Relaxed crystal structures

TbZnSbTe (P3m1), relaxed in r2SCAN:
{"group": "P3m1", "cell": {"a": 4.391, "c": 7.082}, "sites": [["Tb", "1a", 0, 0, 0], ["Te", "1b", "1/3", "2/3", 0.2428], ["Sb", "1c", "2/3", "1/3", 0.7355], ["Zn", "1b", "1/3", "2/3", 0.6176]]}

TbCdBiTe (P3m1), relaxed in r2SCAN:
{"group": "P3m1", "cell": {"a": 4.593, "c": 7.448}, "sites": [["Tb", "1a", 0, 0, 0], ["Te", "1b", "1/3", "2/3", 0.2173], ["Bi", "1c", "2/3", "1/3", 0.756], ["Cd", "1b", "1/3", "2/3", 0.5959]]}

TbAlGeTe (P3m1), relaxed in r2SCAN:
{"group": "P3m1", "cell": {"a": 4.194, "c": 6.979}, "sites": [["Tb", "1a", 0, 0, 0], ["Te", "1b", "1/3", "2/3", 0.2683], ["Ge", "1c", "2/3", "1/3", 0.7609], ["Al", "1b", "1/3", "2/3", 0.6446]]}

TbAlGeTe (P3m1), relaxed in PBEsol:
{"group": "P3m1", "cell": {"a": 4.164, "c": 6.898}, "sites": [["Tb", "1a", 0, 0, 0], ["Te", "1b", "1/3", "2/3", 0.2688], ["Ge", "1c", "2/3", "1/3", 0.7647], ["Al", "1b", "1/3", "2/3", 0.6484]]}

TbZrSb (I4/mmm), relaxed in r2SCAN:
{"group": "I4/mmm", "cell": {"a": 4.279, "c": 16.667}, "sites": [["Tb", "4e", 0, 0, 0.3237], ["Zr", "4c", 0, 0.5, 0], ["Sb", "4e", 0, 0, 0.1327]]}

Tb2GeTe (R-3m), relaxed in r2SCAN:
{"group": "R-3m", "cell": {"a": 4.252, "c": 21.352}, "sites": [["Ge", "3a", 0, 0, 0], ["Te", "3b", 0, 0, 0.5], ["Tb", "6c", 0, 0, 0.2603]]}

LiTb3GeTe3 (Pm-3m), relaxed in r2SCAN:
{"group": "Pm-3m", "cell": {"a": 6.084}, "sites": [["Ge", "1a", 0, 0, 0], ["Li", "1b", 0.5, 0.5, 0.5], ["Tb", "3d", 0.5, 0, 0], ["Te", "3c", 0, 0.5, 0.5]]}

LiTb3SnTe3 (Pm-3m), relaxed in r2SCAN:
{"group": "Pm-3m", "cell": {"a": 6.181}, "sites": [["Sn", "1a", 0, 0, 0], ["Li", "1b", 0.5, 0.5, 0.5], ["Tb", "3d", 0.5, 0, 0], ["Te", "3c", 0, 0.5, 0.5]]}

CaTbBiTe (P4/mmm), relaxed in PBEsol:
{"group": "P4/mmm", "cell": {"a": 4.419, "c": 6.276}, "sites": [["Tb", "1a", 0, 0, 0], ["Bi", "1c", 0.5, 0.5, 0], ["Te", "1b", 0, 0, 0.5], ["Ca", "1d", 0.5, 0.5, 0.5]]}

LiPbTb3Te3 (Pm-3m), relaxed in r2SCAN:
{"group": "Pm-3m", "cell": {"a": 6.196}, "sites": [["Pb", "1a", 0, 0, 0], ["Li", "1b", 0.5, 0.5, 0.5], ["Tb", "3d", 0.5, 0, 0], ["Te", "3c", 0, 0.5, 0.5]]}
